Relaxed structures: amorphous Mg0.6Nb0.4O1.16N0.29 on GaN

The learned potential PET-MAD made the insulator by melting and quenching. DFT then relaxed each cell, the stacks only partly.

A periodic stack with two interfaces, and hydrogen caps where the channel is cut (Ga120H18Mg30N136Nb20O65), relaxed in r2SCAN:
389
Lattice="9.5674 5.5237 0 -9.5674 5.5237 0 0 0 46.6018" pbc="T T T"
Ga 1.563 2.731 0.016
Ga -6.393 5.503 0.021
Ga -3.213 5.515 0.009
Ga -0.002 5.497 0.004
Ga 3.129 5.53 0.026
Ga 1.574 8.263 0.025
Ga 4.735 8.284 0.028
Ga 6.383 5.525 0.076
Ga 9.532 5.516 0.064
N -1.612 4.593 0.609
N 4.757 4.594 0.597
N -0.019 7.342 0.622
N -6.385 7.353 0.606
N -3.208 7.352 0.612
N 1.565 10.11 0.642
N -0.049 1.834 0.663
N -4.798 4.614 0.663
N 1.575 4.564 0.664
N 3.155 7.359 0.676
N 6.335 7.368 0.665
N -1.61 10.093 0.657
Ga -3.194 1.846 2.603
Ga -0.009 1.844 2.601
Ga 3.194 1.843 2.572
Ga -4.784 4.608 2.601
Ga -1.596 4.602 2.579
Ga 1.592 4.598 2.6
Ga 4.777 4.598 2.571
Ga -3.192 7.367 2.567
Ga -0.005 7.364 2.578
Ga 3.185 7.365 2.607
Ga -1.595 10.117 2.599
Ga 1.591 10.123 2.598
N 0 0 3.237
N -4.784 2.762 3.237
N -1.595 2.762 3.237
N 1.595 2.762 3.237
N 4.784 2.762 3.237
N -6.378 5.524 3.237
N -3.189 5.524 3.237
N 0 5.524 3.237
N 3.189 5.524 3.237
N 6.378 5.524 3.237
N -1.595 8.286 3.237
N 1.595 8.286 3.237
Ga 0 0 5.194
Ga -4.784 2.762 5.194
Ga -1.595 2.762 5.194
Ga 1.595 2.762 5.194
Ga 4.784 2.762 5.194
Ga -6.378 5.524 5.194
Ga -3.189 5.524 5.194
Ga 0 5.524 5.194
Ga 3.189 5.524 5.194
Ga 6.378 5.524 5.194
Ga -1.595 8.286 5.194
Ga 1.595 8.286 5.194
N -3.189 1.841 5.835
N 0 1.841 5.835
N 3.189 1.841 5.835
N -7.973 4.603 5.835
N -4.784 4.603 5.835
N -1.595 4.603 5.835
N 1.595 4.603 5.835
N 4.784 4.603 5.835
N 7.973 4.603 5.835
N -3.189 7.365 5.835
N 0 7.365 5.835
N 3.189 7.365 5.835
Ga -3.189 1.841 7.792
Ga 0 1.841 7.792
Ga 3.189 1.841 7.792
Ga -7.973 4.603 7.792
Ga -4.784 4.603 7.792
Ga -1.595 4.603 7.792
Ga 1.595 4.603 7.792
Ga 4.784 4.603 7.792
Ga 7.973 4.603 7.792
Ga -3.189 7.365 7.792
Ga 0 7.365 7.792
Ga 3.189 7.365 7.792
N 0 0 8.432
N -4.784 2.762 8.432
N -1.595 2.762 8.432
N 1.595 2.762 8.432
N 4.784 2.762 8.432
N -6.378 5.524 8.432
N -3.189 5.524 8.432
N 0 5.524 8.432
N 3.189 5.524 8.432
N 6.378 5.524 8.432
N -1.595 8.286 8.432
N 1.595 8.286 8.432
Ga 0 0 10.389
Ga -4.784 2.762 10.389
Ga -1.595 2.762 10.389
Ga 1.595 2.762 10.389
Ga 4.784 2.762 10.389
Ga -6.378 5.524 10.389
Ga -3.189 5.524 10.389
Ga 0 5.524 10.389
Ga 3.189 5.524 10.389
Ga 6.378 5.524 10.389
Ga -1.595 8.286 10.389
Ga 1.595 8.286 10.389
N -3.189 1.841 11.029
N 0 1.841 11.029
N 3.189 1.841 11.029
N -7.973 4.603 11.029
N -4.784 4.603 11.029
N -1.595 4.603 11.029
N 1.595 4.603 11.029
N 4.784 4.603 11.029
N 7.973 4.603 11.029
N -3.189 7.365 11.029
N 0 7.365 11.029
N 3.189 7.365 11.029
H -3.189 1.841 12.049
H 0 1.841 12.049
H 3.189 1.841 12.049
H -7.973 4.603 12.049
H -1.595 4.603 12.049
H 4.784 4.603 12.049
H -3.189 7.365 12.049
H 0 7.365 12.049
H 3.189 7.365 12.049
H -3.189 1.841 16.009
H 0 1.841 16.009
H 3.189 1.841 16.009
H -7.973 4.603 16.009
H -1.595 4.603 16.009
H 4.784 4.603 16.009
H -3.189 7.365 16.009
H 0 7.365 16.009
H 3.189 7.365 16.009
N -3.189 1.841 17.029
N 0 1.841 17.029
N 3.189 1.841 17.029
N -7.973 4.603 17.029
N -4.784 4.603 17.029
N -1.595 4.603 17.029
N 1.595 4.603 17.029
N 4.784 4.603 17.029
N 7.973 4.603 17.029
N -3.189 7.365 17.029
N 0 7.365 17.029
N 3.189 7.365 17.029
Ga 0 0 17.669
Ga -4.784 2.762 17.669
Ga -1.595 2.762 17.669
Ga 1.595 2.762 17.669
Ga 4.784 2.762 17.669
Ga -6.378 5.524 17.669
Ga -3.189 5.524 17.669
Ga 0 5.524 17.669
Ga 3.189 5.524 17.669
Ga 6.378 5.524 17.669
Ga -1.595 8.286 17.669
Ga 1.595 8.286 17.669
N 0 0 19.626
N -4.784 2.762 19.626
N -1.595 2.762 19.626
N 1.595 2.762 19.626
N 4.784 2.762 19.626
N -6.378 5.524 19.626
N -3.189 5.524 19.626
N 0 5.524 19.626
N 3.189 5.524 19.626
N 6.378 5.524 19.626
N -1.595 8.286 19.626
N 1.595 8.286 19.626
Ga -3.189 1.841 20.266
Ga 0 1.841 20.266
Ga 3.189 1.841 20.266
Ga -7.973 4.603 20.266
Ga -4.784 4.603 20.266
Ga -1.595 4.603 20.266
Ga 1.595 4.603 20.266
Ga 4.784 4.603 20.266
Ga 7.973 4.603 20.266
Ga -3.189 7.365 20.266
Ga 0 7.365 20.266
Ga 3.189 7.365 20.266
N -3.189 1.841 22.223
N 0 1.841 22.223
N 3.189 1.841 22.223
N -7.973 4.603 22.223
N -4.784 4.603 22.223
N -1.595 4.603 22.223
N 1.595 4.603 22.223
N 4.784 4.603 22.223
N 7.973 4.603 22.223
N -3.189 7.365 22.223
N 0 7.365 22.223
N 3.189 7.365 22.223
Ga 0 0 22.863
Ga -4.784 2.762 22.863
Ga -1.595 2.762 22.863
Ga 1.595 2.762 22.863
Ga 4.784 2.762 22.863
Ga -6.378 5.524 22.863
Ga -3.189 5.524 22.863
Ga 0 5.524 22.863
Ga 3.189 5.524 22.863
Ga 6.378 5.524 22.863
Ga -1.595 8.286 22.863
Ga 1.595 8.286 22.863
N 0 0 24.82
N -4.784 2.762 24.82
N -1.595 2.762 24.82
N 1.595 2.762 24.82
N 4.784 2.762 24.82
N -6.378 5.524 24.82
N -3.189 5.524 24.82
N 0 5.524 24.82
N 3.189 5.524 24.82
N 6.378 5.524 24.82
N -1.595 8.286 24.82
N 1.595 8.286 24.82
Ga -3.196 7.367 25.445
Ga 0.008 7.368 25.437
Ga 3.195 7.366 25.445
Ga -3.176 1.839 25.491
Ga 0.003 1.837 25.498
Ga -7.974 4.604 25.469
Ga -4.787 4.61 25.468
Ga -1.598 4.603 25.453
Ga 1.603 4.604 25.468
Ga 4.793 4.601 25.491
Ga 7.976 4.614 25.47
Ga -6.374 7.366 25.485
N -7.956 4.601 27.398
N -4.773 4.632 27.431
N -1.591 4.619 27.392
N 1.622 4.61 27.428
N 4.82 4.59 27.439
N 8.002 4.622 27.407
N -3.188 7.374 27.377
N 0.032 7.375 27.371
N 3.249 7.375 27.369
N 0.037 1.834 27.492
N -3.121 1.859 27.464
N -6.36 7.366 27.461
Ga -1.578 8.298 27.932
Ga -4.734 2.777 27.99
Ga 0.005 5.546 27.976
Ga -3.171 5.558 28.03
Ga 1.643 8.276 28.026
Ga -1.531 2.801 28.107
Ga 1.636 2.774 28.071
Ga -6.388 5.51 28.091
Ga 3.235 5.543 28.055
Ga -4.755 8.28 28.095
Ga 0.029 11.009 28.125
Ga 6.419 5.523 28.155
O -0.016 5.56 29.834
O -1.63 8.055 29.756
O -4.649 2.901 29.888
O 6.503 5.429 29.941
O -6.623 5.531 29.934
O -3.185 5.636 29.909
O 3.462 5.72 29.856
N 1.765 8.193 29.9
O 1.63 2.929 30.005
O -1.33 3.205 29.957
O -4.691 8.109 29.969
O 0.091 10.748 29.958
Mg -3.082 3.818 30.726
Mg 0.026 7.361 30.733
Nb 3.451 7.556 30.814
Nb 0.332 3.943 30.879
Mg 4.943 4.722 30.942
Nb -2.988 7.334 30.967
Mg 7.988 4.901 31.148
Nb 1.635 10.031 31.079
Mg -6.096 7.085 31.203
O -3.029 9.072 31.861
O 1.355 5.282 31.98
O -0.049 9.092 31.987
O -1.478 6.855 32.093
O 4.264 6.417 32.161
N 2.86 8.787 32.191
N -7.577 5.947 32.426
O -4.303 6.663 32.37
O -0.173 3.075 32.458
O 3.92 3.63 32.485
O -2.967 3.731 32.686
O 7.863 6.325 32.67
Nb 2.756 4.941 33.294
Mg -4.043 8.392 33.416
Nb -1.942 2.316 33.587
Mg 1.177 2.053 33.709
Mg -4.014 5.163 33.719
Mg 4.239 7.779 33.746
Nb -0.834 8.052 33.661
Nb -7.387 4.806 34.077
N 1.941 3.834 34.472
O -5.591 4.21 34.513
O 3.39 6.207 34.62
O 6.088 7.475 34.643
O 0.664 9.068 34.57
N -0.542 6.439 34.69
N -2.335 8.542 34.675
O -0.63 2.546 35.016
N -7.839 6.16 35.168
Mg 0.289 4.614 35.351
N -3.485 6.043 35.519
Nb -1.859 6.6 36.101
Mg 3.232 5.309 36.345
Mg 0.129 9.207 36.426
Mg 0.541 1.578 36.503
Mg 6.365 3.766 36.492
Mg 5.905 7.162 36.515
O 1.404 5.476 36.921
Mg -4.65 5.291 37.017
O 4.453 3.816 37.05
O -1.121 4.978 37.108
O 6.995 5.578 37.188
O -1.529 8.276 37.279
O -4.283 3.38 37.417
O 0.115 10.925 37.511
O 4.366 6.502 37.611
O -6.491 5.812 37.71
O 1.423 8.655 37.75
N 1.251 2.905 37.925
Mg 3.434 2.353 37.979
Nb 0.43 4.555 38.26
O -4.086 6.809 38.435
Nb -7.715 4.793 38.668
Nb 8.041 5.047 38.742
Mg 4.713 4.855 38.778
Nb 4.501 8.033 38.899
Mg 0.286 7.65 39.075
N 6.543 4.01 39.54
O 1.155 5.91 39.629
O 3.152 9.148 39.615
O -0.115 9.516 39.696
Nb -3.044 7.559 39.786
O -1.366 6.778 39.902
Mg 1.295 2.473 40.049
N 3.396 3.373 40.013
O -8.139 6.063 40.007
O 8.009 6.379 40.007
O -3.685 2.881 40.053
O -0.277 3.738 40.07
O 4.326 6.36 40.175
Mg 2.69 5.443 40.79
Mg -1.827 2.757 40.875
Mg -0.37 5.509 41.192
Mg 6.454 5.215 41.34
Mg 0.072 10.803 41.269
N -3.798 7.416 41.568
Nb 4.129 2.892 41.684
Mg 4.746 7.636 41.698
O 4.724 4.618 42.273
O 1.491 4.852 42.333
N -1.791 4.371 42.409
O 6.54 7.094 42.379
O 2.812 1.8 42.475
O -4.853 3.943 42.545
O 8.052 4.775 42.476
N -0.057 1.608 42.578
O 0.168 7.17 42.588
O 2.977 7.393 42.627
N 1.546 10.127 42.726
Nb 1.476 0.943 43.537
Nb -3.073 3.919 43.603
Nb 1.51 6.308 43.573
Mg -0.234 8.96 43.577
Nb 3.056 9.23 43.585
Mg -0.007 3.595 43.68
Nb 7.88 6.413 43.695
Mg -3.149 7.367 43.843
Mg 4.753 4.756 44.216
N -1.79 2.685 44.659
O 4.928 2.859 44.667
O -3.208 5.51 44.698
O -1.608 8.183 44.711
O 1.594 8.175 44.737
O 1.369 2.485 44.802
O -4.991 3.034 44.84
O -6.636 5.349 44.779
O 0.281 5.353 44.768
O 3.081 5.6 44.781
O 6.459 5.587 44.809
O 9.4 5.557 44.785
Ga -4.794 8.261 46.502
Ga -1.615 8.264 46.52
Ga -1.646 2.74 46.58

A periodic stack with two interfaces, and hydrogen caps where the channel is cut (Ga120H18Mg30N136Nb20O65), relaxed in r2SCAN:
389
Lattice="9.5674 5.5237 0 -9.5674 5.5237 0 0 0 46.6316" pbc="T T T"
Ga -6.384 5.494 0.011
Ga -3.23 5.475 -0.003
Ga 1.65 8.249 0.035
Ga -1.613 8.282 0.014
Ga 4.808 8.253 0.034
Ga -1.572 2.758 0.051
Ga 0.022 11.012 0.054
N 0.019 1.83 0.639
N -1.582 4.598 0.614
N 1.562 4.592 0.612
N 4.795 4.576 0.633
N 3.226 7.305 0.644
N 6.405 7.332 0.638
N -6.376 7.364 0.629
N -3.202 7.351 0.636
N 0.004 7.374 0.63
N -4.787 4.55 0.687
N 7.956 4.594 0.653
N 1.609 10.085 0.689
Ga 0.006 1.841 2.595
Ga 3.191 1.841 2.583
Ga -4.783 4.598 2.603
Ga -1.589 4.609 2.572
Ga 1.583 4.604 2.568
Ga 4.785 4.599 2.587
Ga 7.968 4.601 2.595
Ga -3.192 7.365 2.584
Ga 0 7.365 2.577
Ga 3.194 7.358 2.595
Ga 6.381 7.359 2.595
Ga 1.6 10.12 2.607
N 0 0 3.237
N -4.784 2.762 3.237
N -1.595 2.762 3.237
N 1.595 2.762 3.237
N 4.784 2.762 3.237
N -6.378 5.524 3.237
N -3.189 5.524 3.237
N 0 5.524 3.237
N 3.189 5.524 3.237
N 6.378 5.524 3.237
N -1.595 8.286 3.237
N 1.595 8.286 3.237
Ga 0 0 5.194
Ga -4.784 2.762 5.194
Ga -1.595 2.762 5.194
Ga 1.595 2.762 5.194
Ga 4.784 2.762 5.194
Ga -6.378 5.524 5.194
Ga -3.189 5.524 5.194
Ga 0 5.524 5.194
Ga 3.189 5.524 5.194
Ga 6.378 5.524 5.194
Ga -1.595 8.286 5.194
Ga 1.595 8.286 5.194
N -3.189 1.841 5.835
N 0 1.841 5.835
N 3.189 1.841 5.835
N -7.973 4.603 5.835
N -4.784 4.603 5.835
N -1.595 4.603 5.835
N 1.595 4.603 5.835
N 4.784 4.603 5.835
N 7.973 4.603 5.835
N -3.189 7.365 5.835
N 0 7.365 5.835
N 3.189 7.365 5.835
Ga -3.189 1.841 7.792
Ga 0 1.841 7.792
Ga 3.189 1.841 7.792
Ga -7.973 4.603 7.792
Ga -4.784 4.603 7.792
Ga -1.595 4.603 7.792
Ga 1.595 4.603 7.792
Ga 4.784 4.603 7.792
Ga 7.973 4.603 7.792
Ga -3.189 7.365 7.792
Ga 0 7.365 7.792
Ga 3.189 7.365 7.792
N 0 0 8.432
N -4.784 2.762 8.432
N -1.595 2.762 8.432
N 1.595 2.762 8.432
N 4.784 2.762 8.432
N -6.378 5.524 8.432
N -3.189 5.524 8.432
N 0 5.524 8.432
N 3.189 5.524 8.432
N 6.378 5.524 8.432
N -1.595 8.286 8.432
N 1.595 8.286 8.432
Ga 0 0 10.389
Ga -4.784 2.762 10.389
Ga -1.595 2.762 10.389
Ga 1.595 2.762 10.389
Ga 4.784 2.762 10.389
Ga -6.378 5.524 10.389
Ga -3.189 5.524 10.389
Ga 0 5.524 10.389
Ga 3.189 5.524 10.389
Ga 6.378 5.524 10.389
Ga -1.595 8.286 10.389
Ga 1.595 8.286 10.389
N -3.189 1.841 11.029
N 0 1.841 11.029
N 3.189 1.841 11.029
N -7.973 4.603 11.029
N -4.784 4.603 11.029
N -1.595 4.603 11.029
N 1.595 4.603 11.029
N 4.784 4.603 11.029
N 7.973 4.603 11.029
N -3.189 7.365 11.029
N 0 7.365 11.029
N 3.189 7.365 11.029
H -3.189 1.841 12.049
H 0 1.841 12.049
H 3.189 1.841 12.049
H -7.973 4.603 12.049
H -1.595 4.603 12.049
H 4.784 4.603 12.049
H -3.189 7.365 12.049
H 0 7.365 12.049
H 3.189 7.365 12.049
H -3.189 1.841 16.009
H 0 1.841 16.009
H 3.189 1.841 16.009
H -7.973 4.603 16.009
H -1.595 4.603 16.009
H 4.784 4.603 16.009
H -3.189 7.365 16.009
H 0 7.365 16.009
H 3.189 7.365 16.009
N -3.189 1.841 17.029
N 0 1.841 17.029
N 3.189 1.841 17.029
N -7.973 4.603 17.029
N -4.784 4.603 17.029
N -1.595 4.603 17.029
N 1.595 4.603 17.029
N 4.784 4.603 17.029
N 7.973 4.603 17.029
N -3.189 7.365 17.029
N 0 7.365 17.029
N 3.189 7.365 17.029
Ga 0 0 17.669
Ga -4.784 2.762 17.669
Ga -1.595 2.762 17.669
Ga 1.595 2.762 17.669
Ga 4.784 2.762 17.669
Ga -6.378 5.524 17.669
Ga -3.189 5.524 17.669
Ga 0 5.524 17.669
Ga 3.189 5.524 17.669
Ga 6.378 5.524 17.669
Ga -1.595 8.286 17.669
Ga 1.595 8.286 17.669
N 0 0 19.626
N -4.784 2.762 19.626
N -1.595 2.762 19.626
N 1.595 2.762 19.626
N 4.784 2.762 19.626
N -6.378 5.524 19.626
N -3.189 5.524 19.626
N 0 5.524 19.626
N 3.189 5.524 19.626
N 6.378 5.524 19.626
N -1.595 8.286 19.626
N 1.595 8.286 19.626
Ga -3.189 1.841 20.266
Ga 0 1.841 20.266
Ga 3.189 1.841 20.266
Ga -7.973 4.603 20.266
Ga -4.784 4.603 20.266
Ga -1.595 4.603 20.266
Ga 1.595 4.603 20.266
Ga 4.784 4.603 20.266
Ga 7.973 4.603 20.266
Ga -3.189 7.365 20.266
Ga 0 7.365 20.266
Ga 3.189 7.365 20.266
N -3.189 1.841 22.223
N 0 1.841 22.223
N 3.189 1.841 22.223
N -7.973 4.603 22.223
N -4.784 4.603 22.223
N -1.595 4.603 22.223
N 1.595 4.603 22.223
N 4.784 4.603 22.223
N 7.973 4.603 22.223
N -3.189 7.365 22.223
N 0 7.365 22.223
N 3.189 7.365 22.223
Ga 0 0 22.863
Ga -4.784 2.762 22.863
Ga -1.595 2.762 22.863
Ga 1.595 2.762 22.863
Ga 4.784 2.762 22.863
Ga -6.378 5.524 22.863
Ga -3.189 5.524 22.863
Ga 0 5.524 22.863
Ga 3.189 5.524 22.863
Ga 6.378 5.524 22.863
Ga -1.595 8.286 22.863
Ga 1.595 8.286 22.863
N 0 0 24.82
N -4.784 2.762 24.82
N -1.595 2.762 24.82
N 1.595 2.762 24.82
N 4.784 2.762 24.82
N -6.378 5.524 24.82
N -3.189 5.524 24.82
N 0 5.524 24.82
N 3.189 5.524 24.82
N 6.378 5.524 24.82
N -1.595 8.286 24.82
N 1.595 8.286 24.82
Ga -3.186 1.845 25.439
Ga -1.596 4.605 25.443
Ga 0.001 1.839 25.474
Ga 3.182 1.837 25.471
Ga -7.969 4.612 25.505
Ga -4.792 4.611 25.463
Ga 1.596 4.608 25.458
Ga 4.78 4.614 25.46
Ga 7.975 4.604 25.457
Ga -3.185 7.368 25.45
Ga 0.003 7.373 25.474
Ga 3.181 7.367 25.477
N -3.178 1.866 27.378
N -0.003 1.858 27.433
N 3.168 1.876 27.415
N -4.8 4.628 27.405
N -1.598 4.623 27.387
N 1.59 4.648 27.404
N 7.956 4.618 27.393
N 4.772 4.661 27.43
N -3.199 7.383 27.389
N 0.003 7.395 27.428
N 3.175 7.392 27.44
N -7.971 4.654 27.473
Ga -4.777 2.793 27.981
Ga -1.595 2.788 28.012
Ga 1.588 2.809 28.049
Ga 4.771 2.802 27.965
Ga -3.2 5.536 28.011
Ga -0.013 5.549 28
Ga 6.391 5.563 28.001
Ga 9.533 5.533 28.091
Ga 3.163 5.558 28.088
Ga -1.614 8.298 28.067
Ga 1.588 8.339 28.117
Ga -6.365 5.572 28.184
O 4.815 2.858 29.819
O 4.94 8.085 29.817
O -1.697 2.864 29.894
O 1.377 3.067 29.861
O -0.149 5.528 29.893
N -3.103 5.583 29.928
O 9.301 5.584 29.93
O 6.424 5.681 29.914
N -1.533 8.461 29.934
O 3.101 5.505 29.98
O 1.626 8.358 29.961
N -6.164 5.69 30.064
Nb -4.671 6.654 30.716
Mg 0.081 1.823 30.935
Mg 4.696 4.512 30.935
Nb -1.725 4.77 30.917
Mg 0.069 7.438 30.881
Mg 3.08 7.39 30.949
Nb 6.252 7.372 31.015
Nb -1.597 9.895 31.039
Mg -7.663 4.692 31.129
Nb 1.629 4.494 31.234
O 0.022 3.762 31.982
O 6.327 4.133 32
O 1.341 6.281 31.998
O 1.333 0.836 32.139
O -1.659 1.168 32.086
O -2.905 3.505 32.095
O 3.073 3.727 32.06
O 4.795 6.85 32.065
O -0.126 9.352 32.208
O -1.573 5.971 32.327
O 2.934 8.824 32.366
N -4.67 6.929 32.56
Mg 2.813 1.772 33.002
Mg 0.02 0.073 33.359
Mg 5.519 3.293 33.633
Mg -0.004 5.471 33.685
Mg -3.182 5.683 33.651
Mg 1.301 8.434 33.729
Nb 4.342 8.364 33.735
Nb -1.865 2.477 33.843
O -4.69 4.517 34.313
N 6.046 7.399 34.424
O -1.572 4.287 34.464
O 1.409 4.491 34.514
O -0.636 1.405 34.639
O -0.112 7.307 34.666
O -2.375 9.462 34.665
O 1.133 10.179 34.671
N 3.002 7.853 34.891
N 2.509 1.84 35.031
N 4.414 4.305 35.052
Mg 6.068 5.497 35.453
Nb 2.727 3.795 35.617
N -2.866 6.605 35.576
Nb -1.642 8.033 35.606
Nb -7.816 5.901 35.935
Mg -4.505 5.276 36.156
Mg -1.608 4.964 36.367
Nb 2.592 7.469 36.738
O 2.062 5.749 36.806
O -3.186 3.949 36.88
O -6.335 5.135 36.868
N 6.906 6.327 37.192
O -1.364 8.648 37.369
O 0.644 0.373 37.482
O 2.547 3.353 37.516
O 1.353 8.493 37.604
O 4.186 7.615 37.691
Nb -3.502 2.299 37.778
O -0.6 5.336 38.042
Mg 8.426 5.16 38.085
Mg 1.359 4.816 38.396
Mg -0.255 7.414 38.548
Mg -7.509 4.85 38.58
Mg 3.498 2.759 39.097
O -3.043 2.974 39.513
Mg -1.734 4.847 39.629
O -6.721 6.52 39.654
O 1.481 6.635 39.754
O 0.117 9.551 39.772
O -4.19 8.477 39.883
O 4.43 5.94 40.041
O 7.621 5.871 40.002
O 2.248 4.036 40.059
O -1.38 7.014 40.181
N -6.664 3.895 40.289
O -3.569 5.538 40.336
Mg 5.884 4.767 40.65
Nb -3.075 7.27 40.847
Nb 1.56 8.297 40.799
O -0.792 3.485 40.85
Mg -4.621 3.904 40.947
Nb -2.026 2.023 41.106
Nb 3.042 5.495 41.122
Mg 1.071 3.059 41.319
Nb -6.9 5.981 41.452
Nb -0.584 10.372 41.463
N 0.768 0.893 41.725
O -2.331 9.429 41.816
N -3.543 2.564 42.154
O 2.519 7.088 42.162
O 4.337 4.625 42.284
N 0.521 9.085 42.297
N 3.274 2.034 42.375
O -5.595 4.844 42.454
O 1.749 4.495 42.585
N 7.936 6.411 42.631
O -3.189 7.114 42.712
Nb 3.074 3.477 43.671
Mg -3.162 9.185 43.699
Mg -4.821 6.246 43.817
Mg 0.109 1.444 43.885
Mg 1.663 6.274 43.905
Nb 6.52 7.264 43.874
Mg -6.163 3.642 44
Mg -1.801 6.456 44.083
Mg 0.145 9.093 44.27
O 1.632 2.636 44.71
O 4.713 2.829 44.701
O 6.267 5.497 44.709
O -0.071 5.818 44.704
O -1.57 2.521 44.798
O 3.053 5.179 44.812
O -3.279 5.543 44.84
O 4.943 8.093 44.785
O 1.802 8.158 44.799
O -1.635 8.348 44.765
O -6.251 5.379 44.871
O 0.082 10.89 44.89
Ga -0.013 5.543 46.527
Ga 1.598 2.748 46.622
Ga 3.197 5.468 46.627
Ga 6.377 5.491 46.62
Ga -4.783 8.265 46.619
